Relaxed surfaces of Mo4Ga2C3 (P-6m2)

Miller indices refer to the conventional cell with roughly a = 3.0 Å, c = 15.1 Å. A slab's termination, or an adsorbate's site, needn't be the most stable one. Unless it was free, the lattice is the bulk crystal's, which may come from another functional.

A (0001) slab (3 C, 2 Ga and 4 Mo atoms), relaxed in r2SCAN:
9
Lattice="2.9073 0 0 -1.4537 2.5178 0 0 0 27.3617" pbc="T T F"
Ga 0 1.679 7.265
Mo 0 0 9.476
C 0 1.679 10.834
Mo 0 0 12.267
C 0 1.679 13.681
Mo 0 0 15.095
C 0 1.679 16.528
Mo 0 0 17.886
Ga 0 1.679 20.097
